Relaxed structures from a DFT study of these cases:
- an O vacancy with added 2 H near the interface of amorphous SiO2 on amorphous InGaZnO4 (model 2)
- an O vacancy near the interface of amorphous SiO2 on amorphous InGaZnO4 (model 2)

They can include metastable forms and reference structures, such as a clean host or a free molecule. Learned potentials proposed many of the starting structures, and made any amorphous part.

A periodic cell (Ga20H2In20O149Si35Zn20, charge +4), relaxed in r2SCAN:
246
Lattice="11 0 0 0 11 0 0 0 26.7144" pbc="T T T"
O 4.673 3.166 0.028
O 6.91 1.439 0.14
In 8.277 5.825 0.065
O 3.4 9.133 0.06
O 7.202 3.928 0.566
Zn 10.655 3.593 0.704
O 6.505 6.896 0.686
O 9.562 10.519 0.777
Zn 5.74 0.153 0.883
O 6.65 9.478 0.881
Ga 2.454 10.519 1.123
Zn 2.636 7.588 1.232
O 9.692 7.825 1.264
O 3.867 6.239 1.742
O 4.104 0.12 1.811
Zn 2.352 2.546 1.778
O 1.395 9.19 1.859
Zn 10.458 0.633 2.138
O 9.698 2.488 2.104
O 1.023 4.073 2.094
O 8.993 5.382 2.06
In 8.4 9.221 2.145
O 1.432 0.894 2.277
Zn 10.668 6.591 2.339
In 7.885 3.514 2.586
In 5.644 6.667 2.596
O 1.438 6.836 2.974
O 3.457 3.286 3.115
In 2.75 5.226 3.224
O 6.589 2.089 3.382
O 7.4 7.698 3.371
O 9.015 10.843 3.381
Ga 4.533 10.335 3.477
O 6.735 5.127 3.683
Ga 1.645 8.572 3.655
O 3.549 8.803 3.74
O 6.352 10.284 3.738
In 0.007 3.383 3.767
Ga 8.456 6.075 3.8
Zn 4.818 2.422 4.124
Ga 7.474 0.707 4.214
Zn 1.853 0.76 4.223
O 9.162 4.129 4.367
O 10.016 6.856 4.371
O 4.405 6.268 4.472
O 3.789 0.649 4.565
O 0.878 9.997 4.66
O 0.373 1.779 5.043
Zn 6.904 8.72 5.04
Zn 10.018 10.908 5.131
O 1.522 4.619 5.174
Ga 5.73 5.218 5.369
Ga 3.77 7.731 5.512
O 1.856 7.752 5.535
O 8.622 1.338 5.553
O 4.59 3.689 5.719
O 8.463 9.568 5.873
In 0.253 6.319 5.991
O 5.103 9.022 5.973
O 6.73 6.837 6.087
Ga 2.806 3.684 6.202
In 8.92 3.325 6.278
O 6.104 1.043 6.425
In 4.317 0.027 6.547
O 6.993 4.302 6.473
Ga 1.175 9.429 6.464
O 2.539 1.88 6.671
Ga 0.729 1.594 7.044
O 9.57 5.362 6.95
O 0.001 10.892 7.035
O 4.158 6.656 7.142
Zn 7.819 0.487 7.214
Ga 7.824 5.906 7.247
O 2.791 9.704 7.258
Zn 6.063 2.773 7.358
O 10.94 8.286 7.387
Ga 9.175 8.9 7.381
Zn 5.711 7.841 7.529
O 10.62 2.985 7.707
O 8.03 2.359 8.079
O 2.699 4.098 8.052
O 1.226 6.195 8.106
O 8.348 7.558 8.331
Ga 3.12 5.945 8.438
O 8.706 10.319 8.536
O 4.219 0.523 8.648
Zn 0.592 4.439 8.603
Zn 3.035 2.139 8.712
O 1.194 1.317 9.031
O 7.197 5.48 8.985
Ga 0.768 7.758 9.133
O 5.629 8.907 9.075
Zn 10.587 10.816 9.15
O 5.504 2.937 9.239
Ga 9.259 2.927 9.237
In 3.579 9.559 9.224
O 2.792 7.551 9.651
O 1.03 9.545 9.749
Ga 8.779 6.315 9.767
Ga 5.921 4.579 9.911
O 9.68 4.605 9.912
In 7.466 9.258 10.025
O 4.14 5.371 10.086
O 10.534 7.054 10.306
In 5.172 1.123 10.399
O 9.869 1.665 10.454
Ga 0.734 2.092 10.627
O 1.227 3.924 10.642
O 3.363 2.31 10.818
O 6.835 0.097 10.988
O 7.955 7.328 11.126
O 9.331 9.78 11.112
Ga 3.126 4.161 11.203
O 3.77 10.494 11.222
Ga 3.572 7.029 11.311
Zn 10.998 5.283 11.383
O 6.57 4.625 11.616
In 1.601 10.053 11.691
O 5.192 7.716 11.938
In 8.642 0.575 11.99
O 1.139 1.083 12.067
O 2.582 5.712 12.262
In 9.679 8.103 12.291
O 2.686 8.311 12.422
In 6.684 6.425 12.642
Zn 6.075 3.149 12.815
O 4.186 3.77 12.754
In 2.988 1.698 12.944
O 7.986 2.347 12.928
O 10.743 6.391 12.928
In 4.43 9.432 12.972
O 5.122 1.435 13.333
O 0.421 9.159 13.31
Zn 1.412 7.146 13.424
O 9.971 4.032 13.471
H 10.183 5.003 13.587
O 8.223 7.356 13.792
O 8.814 10.606 13.797
O 2.495 10.7 13.817
Si 8.642 3.328 14.031
O 7.366 4.431 14.193
In 3.449 5.005 14.211
O 5.315 6.223 14.402
O 2.382 2.964 14.534
Si 1.206 9.986 14.533
O 5.475 10.17 14.527
Si 5.361 0.741 14.825
H 7.105 4.648 15.094
O 2.268 6.467 15.156
Si 9.508 10.422 15.214
O 0.076 10.899 15.218
Si 8.353 7.664 15.364
O 8.833 2.715 15.519
O 6.593 1.417 15.632
O 9.4 8.833 15.648
O 1.738 8.945 15.639
O 4.049 1.215 15.706
Si 5.463 7.058 15.803
Si 3.105 2.504 15.91
O 4.219 8.074 15.915
O 6.864 7.841 15.961
O 4.046 3.885 16.148
Si 2.646 7.729 16.15
O 8.955 6.332 16.201
O 8.797 0.206 16.43
Si 8.014 1.591 16.392
O 5.411 5.958 16.998
O 2.088 2.316 17.103
Si 4.75 4.569 17.473
Si 9.194 5.801 17.654
O 2.409 7.504 17.716
O 7.935 2.083 17.937
O 5.909 3.595 17.974
O 8.301 4.649 18.166
O 0.262 0.901 18.353
O 10.305 6.409 18.545
Si 1.556 1.882 18.554
O 3.631 4.757 18.588
Si 7.343 3.38 18.666
O 1.117 3.242 19.314
Si 2.579 7.914 19.284
O 2.732 1.097 19.361
O 9.731 9.771 19.425
O 2.984 9.451 19.513
Si 10.633 0.124 19.633
O 3.68 6.97 19.979
O 1.165 7.565 19.979
Si 3.812 5.371 20.098
Si 10.864 6.661 20.118
O 7.287 3.435 20.258
Si 2.508 10.787 20.314
O 9.727 1.194 20.465
O 0.916 10.689 20.539
O 5.301 5.084 20.59
Si 1.215 3.982 20.75
O 0.117 5.198 20.74
O 9.73 7.53 20.839
Si 9.229 9.074 20.838
O 2.667 4.666 20.983
O 7.634 9.104 21.119
Si 6.402 4.23 21.398
O 3.22 10.97 21.739
Si 9.257 0.683 21.939
O 0.986 2.846 21.873
O 9.781 10.106 22.001
O 7.64 0.594 22.065
O 7.299 5.244 22.242
O 5.617 3.146 22.286
O 5.505 9.92 22.332
Si 7.095 10.062 22.341
O 9.921 1.645 23.048
Si 4.231 10.68 22.96
Si 0.391 2.301 23.266
O 8.538 7.36 23.357
O 9.56 5.009 23.453
Si 8.13 5.79 23.525
O 4.773 1.04 23.645
Si 5.154 2.596 23.713
O 7.707 9.739 23.817
O 1.256 1.215 24.125
O 3.553 9.796 24.131
O 3.803 3.342 24.269
O 0.432 3.512 24.32
O 0.863 6.028 24.332
Si 8.708 8.592 24.393
Si 10.703 4.92 24.562
O 6.348 2.869 24.787
O 10.187 9.024 24.793
O 7.422 5.539 24.926
O 3.173 7.283 24.85
Si 3.852 8.696 25.276
Si 1.987 6.36 25.442
O 5.46 8.479 25.375
Si 1.066 1.307 25.739
Si 3.355 3.519 25.804
O 8.022 8.11 25.819
O 2.638 4.946 26.017
O 10.146 4.939 26.109
O 10.633 1.881 26.28
O 2.266 2.356 26.37
Si 6.283 2.927 26.404
O 1.348 10.847 26.373
Si 6.563 8.254 26.509
Zn 8.857 1.07 26.643
O 1.247 7.171 26.637
In 10.933 8.976 26.699

A periodic cell (Ga20H2In20O149Si35Zn20, charge +4), relaxed in r2SCAN:
246
Lattice="11 0 0 0 11 0 0 0 26.7144" pbc="T T T"
O 4.679 3.159 0.025
In 10.938 8.971 0.011
O 6.91 1.425 0.145
In 8.268 5.814 0.076
O 3.401 9.12 0.088
O 7.207 3.913 0.572
Zn 10.649 3.587 0.72
O 6.505 6.889 0.708
O 9.56 10.513 0.794
Zn 5.741 0.147 0.903
O 6.646 9.47 0.902
Ga 2.457 10.512 1.145
Zn 2.632 7.573 1.249
O 9.698 7.82 1.289
O 4.106 0.114 1.834
Zn 2.349 2.546 1.784
O 3.865 6.228 1.764
O 1.395 9.184 1.879
Zn 10.457 0.63 2.148
O 9.696 2.484 2.125
O 1.018 4.069 2.11
O 8.983 5.376 2.076
In 8.4 9.21 2.161
O 1.432 0.893 2.294
Zn 10.665 6.577 2.36
In 7.88 3.508 2.598
In 5.641 6.661 2.618
O 1.438 6.828 2.99
O 3.454 3.278 3.126
In 2.748 5.218 3.249
O 6.585 2.081 3.394
O 7.396 7.691 3.391
O 9.016 10.835 3.394
Ga 4.529 10.33 3.501
O 6.729 5.118 3.703
Ga 1.644 8.562 3.676
In 0.002 3.374 3.784
Ga 8.451 6.066 3.819
O 3.547 8.798 3.768
O 6.348 10.278 3.764
Zn 4.812 2.413 4.141
Ga 7.479 0.698 4.215
Zn 1.846 0.751 4.24
O 9.156 4.12 4.382
O 10.014 6.839 4.39
O 4.399 6.262 4.498
O 3.782 0.643 4.591
O 0.877 9.986 4.681
O 0.365 1.771 5.065
Zn 6.899 8.711 5.061
O 1.515 4.607 5.197
Zn 10.011 10.89 5.15
Ga 5.722 5.207 5.389
Ga 3.766 7.725 5.542
O 8.61 1.326 5.57
O 1.85 7.738 5.556
O 4.579 3.68 5.732
O 8.467 9.55 5.883
In 0.243 6.307 6.018
O 5.102 9.014 6.003
O 6.723 6.827 6.109
Ga 2.8 3.67 6.223
In 8.907 3.318 6.29
O 6.088 1.038 6.476
O 6.978 4.292 6.5
Ga 1.172 9.415 6.485
In 4.306 0.015 6.575
O 2.526 1.869 6.703
O 9.555 5.349 6.972
Ga 0.711 1.584 7.063
O 10.996 10.878 7.053
Zn 7.81 0.482 7.232
O 4.154 6.654 7.177
Ga 7.81 5.893 7.274
O 2.788 9.68 7.285
Zn 6.059 2.766 7.402
O 10.936 8.27 7.407
Ga 9.171 8.885 7.394
Zn 5.714 7.834 7.557
O 10.619 2.991 7.729
O 8.033 2.358 8.091
O 2.7 4.089 8.072
O 1.224 6.183 8.14
O 8.346 7.543 8.344
Ga 3.116 5.942 8.471
O 8.702 10.309 8.543
Zn 0.641 4.404 8.626
O 4.195 0.499 8.681
Zn 3.007 2.112 8.737
O 7.177 5.476 9.019
O 1.16 1.306 9.062
O 5.633 8.884 9.116
Ga 9.256 2.95 9.244
Ga 0.763 7.744 9.158
Zn 10.58 10.802 9.172
O 5.504 2.927 9.281
In 3.583 9.532 9.255
O 2.795 7.543 9.697
Ga 8.773 6.318 9.788
O 1.02 9.528 9.768
Ga 5.89 4.584 9.935
O 9.641 4.607 9.978
In 7.464 9.284 10.049
O 4.102 5.356 10.117
O 10.534 7.055 10.341
In 5.138 1.1 10.43
O 9.852 1.694 10.472
Ga 0.714 2.074 10.671
O 1.204 3.912 10.658
O 3.337 2.293 10.823
O 6.847 0.142 10.97
O 7.955 7.342 11.135
O 9.313 9.836 11.127
Ga 3.092 4.138 11.227
O 3.78 10.438 11.275
Zn 10.96 5.243 11.439
Ga 3.575 7.012 11.364
O 6.424 4.657 11.674
In 1.617 10.012 11.705
In 8.622 0.673 11.97
O 1.15 1.036 12.081
O 5.173 7.666 12.077
O 2.559 5.686 12.297
In 9.683 8.151 12.266
O 2.644 8.264 12.474
Zn 6.014 3.103 12.739
In 6.784 6.425 12.699
O 4.099 3.688 12.809
O 7.906 2.523 12.875
In 2.981 1.657 12.965
O 10.631 6.367 12.957
In 4.394 9.378 13.103
O 5.125 1.395 13.276
O 10.435 3.227 13.296
O 0.383 9.16 13.328
Zn 1.339 7.081 13.434
H 9.363 5.581 13.515
O 8.525 5.007 13.57
Si 8.887 3.419 13.804
O 8.17 7.687 13.794
O 2.511 10.647 13.848
O 8.858 10.88 13.816
H 0.137 2.988 13.921
In 3.469 5.014 14.221
O 5.454 6.03 14.446
O 2.236 2.897 14.543
Si 1.192 9.965 14.545
O 5.515 10.217 14.574
Si 5.385 0.793 14.808
O 2.213 6.41 15.162
Si 9.521 10.648 15.234
O 0.133 10.951 15.229
O 8.712 3.068 15.381
Si 8.302 7.875 15.382
O 6.598 1.549 15.57
O 4.194 8.022 15.621
O 1.686 8.897 15.645
O 4.052 1.28 15.654
O 9.237 9.113 15.746
Si 5.454 6.997 15.771
Si 3.024 2.497 15.903
O 6.812 7.823 16.015
Si 2.655 7.702 16.09
O 3.894 3.921 16.16
O 9.05 6.583 16.157
Si 8.014 1.889 16.286
O 8.919 0.585 16.39
O 5.176 6.041 17.043
O 2.061 2.256 17.126
Si 4.589 4.613 17.494
Si 9.099 5.965 17.591
O 2.58 7.531 17.675
O 7.948 2.402 17.821
O 5.754 3.648 17.994
O 7.995 4.988 18.067
O 0.246 0.879 18.389
O 10.264 6.344 18.536
Si 1.535 1.862 18.59
Si 7.238 3.6 18.603
O 3.501 4.772 18.643
O 1.103 3.231 19.336
Si 2.588 7.917 19.26
O 2.712 1.091 19.406
O 9.7 9.764 19.447
O 2.977 9.452 19.519
Si 10.615 0.105 19.666
O 1.125 7.562 19.842
O 3.62 6.971 20.047
Si 10.847 6.645 20.08
O 7.284 3.578 20.199
Si 3.747 5.371 20.152
Si 2.49 10.769 20.342
O 9.718 1.178 20.502
O 5.245 5.102 20.62
O 0.898 10.655 20.565
O 0.114 5.205 20.744
Si 1.185 3.968 20.774
O 9.733 7.517 20.834
Si 9.215 9.053 20.859
O 2.635 4.641 21.056
O 7.62 9.07 21.149
Si 6.394 4.283 21.394
O 3.202 10.942 21.767
O 0.929 2.827 21.885
Si 9.237 0.661 21.968
O 9.764 10.083 22.026
O 7.62 0.569 22.079
O 7.279 5.3 22.247
O 5.668 3.155 22.282
O 5.49 9.891 22.355
Si 7.08 10.037 22.363
Si 4.229 10.675 22.978
O 9.892 1.616 23.089
Si 0.361 2.285 23.288
O 8.57 7.366 23.384
O 9.541 4.996 23.468
Si 8.125 5.804 23.538
O 4.789 1.047 23.62
Si 5.179 2.601 23.701
O 7.692 9.729 23.843
O 1.244 1.206 24.139
O 3.56 9.819 24.176
O 3.825 3.342 24.263
O 0.413 3.501 24.335
O 0.85 6.02 24.346
Si 8.712 8.6 24.421
Si 10.688 4.912 24.574
O 6.365 2.861 24.789
O 10.183 9.051 24.825
O 7.409 5.553 24.935
O 3.157 7.294 24.854
Si 3.849 8.695 25.299
Si 1.982 6.356 25.448
O 5.456 8.463 25.397
Si 1.07 1.301 25.754
Si 3.365 3.515 25.797
O 8.024 8.106 25.843
O 2.648 4.943 26.009
O 10.134 4.931 26.123
O 10.638 1.872 26.304
O 2.273 2.356 26.37
Si 6.288 2.915 26.406
O 1.358 10.845 26.392
Si 6.561 8.246 26.529
Zn 8.858 1.053 26.643
O 1.246 7.159 26.651

A periodic cell (Ga20H2In20O149Si35Zn20, charge +4), relaxed in r2SCAN:
246
Lattice="11 0 0 0 11 0 0 0 26.7144" pbc="T T T"
O 4.728 3.113 0.029
In 8.302 5.741 0.035
In 10.986 8.933 0.013
O 6.949 1.37 0.133
O 3.492 9.053 0.199
O 7.258 3.862 0.545
Zn 10.684 3.547 0.709
O 6.593 6.841 0.72
O 9.62 10.48 0.777
Zn 5.792 0.094 0.937
O 6.746 9.439 0.893
Ga 2.491 10.497 1.161
Zn 2.657 7.551 1.308
O 9.755 7.797 1.306
O 4.14 0.112 1.835
Zn 2.36 2.545 1.787
O 3.912 6.187 1.751
O 1.384 9.195 1.877
Zn 10.495 0.619 2.135
O 9.725 2.473 2.12
O 1.026 4.081 2.103
O 8.999 5.354 2.066
In 8.473 9.18 2.18
O 1.461 0.886 2.287
Zn 10.709 6.516 2.344
In 7.905 3.501 2.592
In 5.676 6.64 2.611
O 1.477 6.836 2.979
O 3.449 3.27 3.137
In 2.777 5.218 3.248
O 6.586 2.077 3.34
O 7.418 7.68 3.389
O 9.03 10.848 3.361
Ga 4.53 10.332 3.514
O 6.749 5.112 3.721
Ga 1.609 8.577 3.679
O 6.353 10.278 3.748
In 0.017 3.39 3.788
Ga 8.471 6.062 3.808
O 3.516 8.815 3.761
Zn 4.833 2.417 4.147
Ga 7.492 0.702 4.159
Zn 1.852 0.762 4.246
O 9.162 4.122 4.384
O 10.045 6.811 4.376
O 4.412 6.3 4.479
O 3.789 0.655 4.58
O 0.855 10.007 4.676
Zn 6.888 8.71 5.05
O 0.36 1.779 5.059
Zn 9.989 10.893 5.146
O 1.485 4.637 5.172
Ga 5.716 5.232 5.395
O 8.582 1.337 5.538
Ga 3.739 7.759 5.507
O 1.815 7.764 5.562
O 4.568 3.726 5.672
O 8.521 9.478 5.788
O 5.081 9.054 5.978
In 0.211 6.329 6.055
O 6.699 6.854 6.127
Ga 2.8 3.709 6.154
In 8.873 3.351 6.284
O 6.049 1.141 6.456
Ga 1.132 9.438 6.49
In 4.305 0.068 6.58
O 2.539 1.912 6.634
O 6.933 4.325 6.56
Ga 0.722 1.585 7.044
O 9.499 5.376 7.023
O 10.938 10.896 7.041
O 4.095 6.682 7.133
Zn 7.752 0.546 7.193
Ga 7.748 5.92 7.334
O 2.753 9.768 7.254
O 10.906 8.296 7.443
Ga 9.132 8.892 7.365
Zn 6.074 2.784 7.525
Zn 5.64 7.849 7.528
O 10.633 3.034 7.726
O 2.723 4.152 7.992
O 8.039 2.408 8.06
O 1.171 6.213 8.169
O 8.319 7.574 8.38
O 8.568 10.329 8.439
Ga 3.076 6.002 8.456
Zn 3.122 2.168 8.621
Zn 0.746 4.381 8.559
O 4.289 0.551 8.708
O 1.269 1.248 8.91
O 7.05 5.588 9.091
O 5.503 8.825 9.117
Ga 9.271 2.975 9.224
Ga 0.691 7.767 9.221
In 3.505 9.639 9.222
Zn 10.49 10.81 9.16
O 5.559 2.939 9.423
O 2.752 7.609 9.661
Ga 8.734 6.355 9.838
O 0.998 9.567 9.794
In 7.342 9.317 9.932
Ga 5.765 4.649 9.967
O 3.995 5.381 10.128
O 9.332 4.56 10.204
O 9.92 1.607 10.255
O 10.461 7.072 10.416
Ga 0.916 2.051 10.478
O 3.102 2.401 10.617
O 1.05 3.962 10.575
In 4.975 1.215 10.672
O 6.775 0.118 10.941
O 9.354 9.796 10.87
O 7.89 7.419 11.165
O 3.685 10.524 11.231
Ga 2.869 4.12 11.301
Ga 3.578 7.105 11.277
Zn 10.652 4.812 11.651
In 1.592 10.132 11.724
In 8.669 0.54 11.762
O 6.121 4.756 11.796
O 0.752 1.032 11.985
O 5.147 7.826 11.997
In 9.591 8.248 12.234
O 2.672 5.822 12.304
O 2.655 8.402 12.442
In 6.644 6.559 12.635
Zn 6.617 3.197 12.666
O 8.331 2.316 12.8
O 5.341 1.836 12.893
O 10.673 6.324 12.945
In 4.37 9.532 12.991
O 2.941 3.434 13.076
O 10.685 3.452 13.292
Zn 1.42 7.171 13.34
O 0.322 9.011 13.35
O 8.757 10.309 13.522
In 1.456 2.036 13.63
Si 9.204 3.202 13.845
O 8.272 4.604 13.817
H 10.259 5.994 13.752
O 8.234 7.344 13.819
O 2.143 10.851 13.86
In 3.399 5.065 14.216
O 5.463 10.585 14.281
Si 5.335 1.181 14.396
O 5.323 6.119 14.395
Si 0.984 9.96 14.553
H 8.211 5.016 14.687
Si 9.255 10.384 15.043
O 2.163 6.54 15.135
O 10.805 10.921 15.111
O 3.979 1.593 15.2
O 6.538 1.919 15.26
O 9.056 2.69 15.381
Si 8.246 7.696 15.381
O 1.627 2.828 15.466
O 4.122 8.197 15.543
Si 5.335 7.121 15.698
O 9.255 8.878 15.704
O 1.576 9.02 15.716
O 6.731 7.901 15.879
O 8.374 0.241 16.07
Si 7.911 1.767 16.12
Si 3.052 2.539 16.105
O 3.867 4.035 16.145
Si 2.596 7.83 16.065
O 8.829 6.357 16.225
O 5.09 6.201 16.993
Si 4.64 4.722 17.442
O 2.907 2.021 17.593
O 2.617 7.61 17.645
O 7.821 2.183 17.686
Si 9.201 5.836 17.665
O 5.939 3.866 17.787
O 8.394 4.653 18.227
O 0.582 0.875 18.462
Si 7.292 3.441 18.537
O 10.353 6.479 18.47
O 3.637 4.775 18.669
Si 1.877 1.833 18.816
Si 2.692 7.956 19.238
O 1.32 3.257 19.346
O 9.802 9.809 19.397
O 3.068 9.49 19.52
Si 10.782 0.103 19.664
O 2.838 1.127 19.908
O 1.253 7.566 19.853
Si 10.944 6.691 20.048
O 3.767 7.018 19.975
O 7.183 3.369 20.126
Si 3.864 5.422 20.157
O 9.863 1.193 20.464
Si 2.557 10.663 20.532
O 5.354 5.136 20.637
O 0.958 10.528 20.625
O 0.178 5.22 20.652
Si 1.298 4.027 20.774
O 9.826 7.559 20.793
Si 9.299 9.095 20.81
O 2.717 4.761 21.073
O 7.705 9.104 21.11
Si 6.449 4.198 21.358
Si 9.336 0.686 21.929
O 1.023 2.906 21.9
O 9.838 10.105 21.993
O 3.185 10.608 21.983
O 7.718 0.581 22.062
O 7.453 5.146 22.161
O 5.668 3.145 22.28
O 5.607 9.871 22.433
Si 7.194 10.042 22.367
O 9.983 1.651 23.043
Si 4.327 10.59 23.099
Si 0.451 2.308 23.285
O 8.582 7.316 23.328
O 9.667 4.994 23.442
Si 8.213 5.732 23.481
O 4.811 1.039 23.596
Si 5.202 2.585 23.703
O 7.83 9.711 23.831
O 1.308 1.199 24.125
O 3.857 3.328 24.276
O 0.499 3.489 24.369
O 0.943 6.005 24.362
Si 8.793 8.523 24.394
O 3.706 9.832 24.371
Si 10.777 4.905 24.583
O 6.4 2.817 24.78
O 10.277 8.92 24.801
O 7.484 5.464 24.867
O 3.231 7.271 24.91
O 5.541 8.381 25.438
Si 3.943 8.637 25.413
Si 2.051 6.331 25.49
Si 1.128 1.27 25.745
Si 3.411 3.486 25.816
O 8.103 8.028 25.818
O 2.705 4.914 26.046
O 10.191 4.915 26.118
O 10.688 1.829 26.294
O 2.314 2.331 26.377
Si 6.33 2.857 26.398
O 1.437 10.81 26.369
Si 6.665 8.198 26.547
Zn 8.897 1.011 26.638
O 1.295 7.127 26.681

A periodic cell (Ga20H2In20O149Si35Zn20, charge +4), relaxed in r2SCAN:
246
Lattice="11 0 0 0 11 0 0 0 26.7144" pbc="T T T"
O 4.677 3.165 0.017
In 10.925 8.982 0.012
O 6.903 1.426 0.139
In 8.253 5.807 0.059
O 3.388 9.129 0.091
O 7.205 3.912 0.565
Zn 10.644 3.6 0.717
O 6.495 6.884 0.696
O 9.553 10.526 0.796
Zn 5.736 0.144 0.894
O 6.644 9.469 0.899
Ga 2.444 10.525 1.148
Zn 2.615 7.591 1.255
O 9.693 7.841 1.301
O 4.1 0.12 1.824
Zn 2.339 2.558 1.782
O 3.854 6.244 1.757
O 1.379 9.203 1.887
O 9.694 2.493 2.119
O 1.01 4.081 2.11
O 8.977 5.384 2.064
Zn 10.448 0.639 2.155
In 8.392 9.229 2.17
O 1.423 0.907 2.302
Zn 10.657 6.584 2.356
In 7.879 3.512 2.594
In 5.633 6.668 2.606
O 1.427 6.847 2.988
O 3.443 3.295 3.123
In 2.735 5.235 3.238
O 6.58 2.09 3.389
O 7.385 7.696 3.383
O 9.001 10.859 3.398
Ga 4.518 10.334 3.49
O 6.723 5.127 3.689
Ga 1.617 8.581 3.686
In 0 3.375 3.786
Ga 8.444 6.075 3.806
O 3.521 8.813 3.773
O 6.337 10.282 3.752
Zn 4.806 2.42 4.12
Ga 7.457 0.708 4.233
Zn 1.831 0.767 4.255
O 9.151 4.122 4.377
O 10.005 6.84 4.391
O 4.393 6.277 4.491
O 3.773 0.654 4.569
O 0.856 10.002 4.704
O 0.352 1.782 5.088
Zn 6.889 8.719 5.052
O 1.504 4.623 5.183
Zn 10.002 10.91 5.162
Ga 5.724 5.222 5.371
Ga 3.746 7.741 5.531
O 8.601 1.332 5.582
O 1.825 7.749 5.564
O 4.584 3.692 5.719
O 8.487 9.524 5.843
In 0.227 6.317 6.027
O 5.091 9.025 5.995
O 6.717 6.837 6.109
Ga 2.796 3.681 6.185
In 8.915 3.323 6.289
O 6.081 1.049 6.41
O 6.985 4.305 6.475
Ga 1.14 9.428 6.513
In 4.293 0.031 6.55
O 2.544 1.881 6.667
O 9.552 5.343 6.979
Ga 0.74 1.568 7.115
O 10.966 10.886 7.103
Zn 7.778 0.517 7.237
O 4.122 6.677 7.165
Zn 6.03 2.785 7.33
Ga 7.808 5.899 7.273
O 2.772 9.705 7.271
O 10.919 8.273 7.438
Ga 9.151 8.884 7.378
Zn 5.695 7.83 7.539
O 10.619 2.99 7.755
O 2.701 4.121 8.031
O 8.004 2.384 8.101
O 1.188 6.189 8.178
O 8.361 7.535 8.353
Ga 3.084 5.979 8.463
O 8.611 10.298 8.508
Zn 0.697 4.373 8.614
O 4.234 0.497 8.658
Zn 3.117 2.182 8.696
O 1.292 1.346 9.019
O 7.139 5.502 9.003
O 5.597 8.848 9.114
O 5.391 2.943 9.185
Ga 9.258 2.952 9.235
Ga 0.728 7.741 9.211
In 3.573 9.548 9.227
Zn 10.454 10.757 9.257
O 2.775 7.575 9.699
Ga 8.745 6.323 9.813
O 0.973 9.543 9.79
Ga 5.836 4.583 9.869
O 9.552 4.593 10.043
In 7.415 9.277 10.027
O 4.053 5.375 10.104
In 5.123 1.112 10.433
O 9.899 1.642 10.395
O 10.523 7.043 10.435
Ga 0.775 2.051 10.608
O 1.194 3.91 10.65
O 3.34 2.315 10.845
O 6.831 0.138 10.959
O 9.325 9.886 11.037
O 7.942 7.381 11.141
Ga 3.069 4.164 11.246
O 3.797 10.448 11.247
Ga 3.601 7.02 11.346
Zn 10.837 5.084 11.506
O 6.345 4.643 11.601
In 1.652 10.035 11.697
In 8.613 0.697 11.938
O 1.134 1.051 12.069
O 5.209 7.643 12.073
O 2.532 5.728 12.306
In 9.637 8.246 12.253
O 2.696 8.299 12.453
Zn 5.996 3.121 12.7
In 6.824 6.361 12.718
O 7.9 2.513 12.809
O 4.067 3.716 12.832
In 2.957 1.69 12.977
O 10.644 6.381 12.998
O 10.357 3.486 13.142
In 4.459 9.39 13.056
O 5.109 1.408 13.219
O 0.411 9.1 13.327
Zn 1.409 7.153 13.437
O 8.302 5.061 13.563
H 9.991 5.975 13.61
H 0.051 3.158 13.735
Si 8.779 3.557 13.716
O 8.884 10.759 13.725
O 8.206 7.744 13.785
O 2.499 10.66 13.818
In 3.464 5.056 14.232
O 5.409 6.068 14.449
O 2.193 2.922 14.545
Si 1.195 9.975 14.532
O 5.528 10.257 14.55
Si 5.383 0.837 14.76
O 2.205 6.464 15.166
Si 9.506 10.641 15.183
O 0.113 10.964 15.17
O 8.768 3.082 15.282
Si 8.315 7.892 15.376
O 6.592 1.632 15.492
O 4.045 1.32 15.6
O 4.2 8.064 15.664
O 1.695 8.949 15.666
Si 5.447 7.017 15.779
O 9.238 9.133 15.769
Si 3.004 2.521 15.889
O 6.823 7.819 16.001
O 9.081 6.604 16.143
Si 2.658 7.746 16.111
Si 8.025 1.95 16.196
O 3.867 3.947 16.156
O 8.882 0.614 16.29
O 5.168 6.057 17.049
O 2.068 2.241 17.125
Si 4.58 4.627 17.488
Si 9.104 5.984 17.579
O 7.968 2.46 17.736
O 2.56 7.546 17.69
O 5.748 3.654 17.967
O 7.976 5.031 18.051
O 0.241 0.875 18.385
O 10.271 6.341 18.531
Si 1.531 1.858 18.587
Si 7.239 3.621 18.56
O 3.495 4.776 18.642
O 1.099 3.23 19.327
Si 2.58 7.92 19.278
O 2.705 1.09 19.409
O 9.695 9.761 19.444
O 2.976 9.453 19.539
Si 10.609 0.103 19.664
O 1.119 7.565 19.862
Si 10.84 6.643 20.081
O 3.615 6.968 20.055
O 7.282 3.575 20.159
Si 3.744 5.368 20.151
Si 2.483 10.774 20.351
O 9.708 1.175 20.497
O 5.244 5.095 20.61
O 0.89 10.656 20.567
O 0.11 5.202 20.741
Si 1.181 3.965 20.768
O 9.718 7.512 20.825
Si 9.204 9.05 20.855
O 2.632 4.634 21.053
O 7.61 9.072 21.144
Si 6.404 4.275 21.369
O 3.19 10.954 21.777
O 0.924 2.821 21.875
Si 9.231 0.659 21.965
O 9.755 10.08 22.022
O 7.614 0.569 22.078
O 7.294 5.293 22.218
O 5.683 3.152 22.27
O 5.481 9.896 22.352
Si 7.071 10.038 22.361
Si 4.223 10.683 22.981
O 9.888 1.615 23.084
Si 0.357 2.285 23.282
O 8.567 7.366 23.373
O 9.544 4.998 23.456
Si 8.125 5.802 23.519
O 4.79 1.055 23.618
Si 5.184 2.609 23.692
O 7.683 9.725 23.839
O 1.24 1.21 24.137
O 3.555 9.831 24.182
O 3.83 3.353 24.254
O 0.414 3.507 24.324
O 0.846 6.027 24.345
Si 8.706 8.597 24.415
Si 10.687 4.916 24.566
O 6.366 2.864 24.783
O 10.174 9.053 24.823
O 7.402 5.548 24.912
O 3.148 7.305 24.856
Si 3.841 8.704 25.304
Si 1.975 6.364 25.449
O 5.448 8.472 25.399
Si 1.065 1.311 25.751
Si 3.364 3.523 25.787
O 8.018 8.097 25.836
O 2.645 4.949 26.003
O 10.127 4.935 26.112
O 10.633 1.886 26.296
O 2.27 2.364 26.364
Si 6.284 2.915 26.399
O 1.348 10.856 26.394
Si 6.557 8.246 26.526
Zn 8.856 1.067 26.644
O 1.235 7.166 26.652
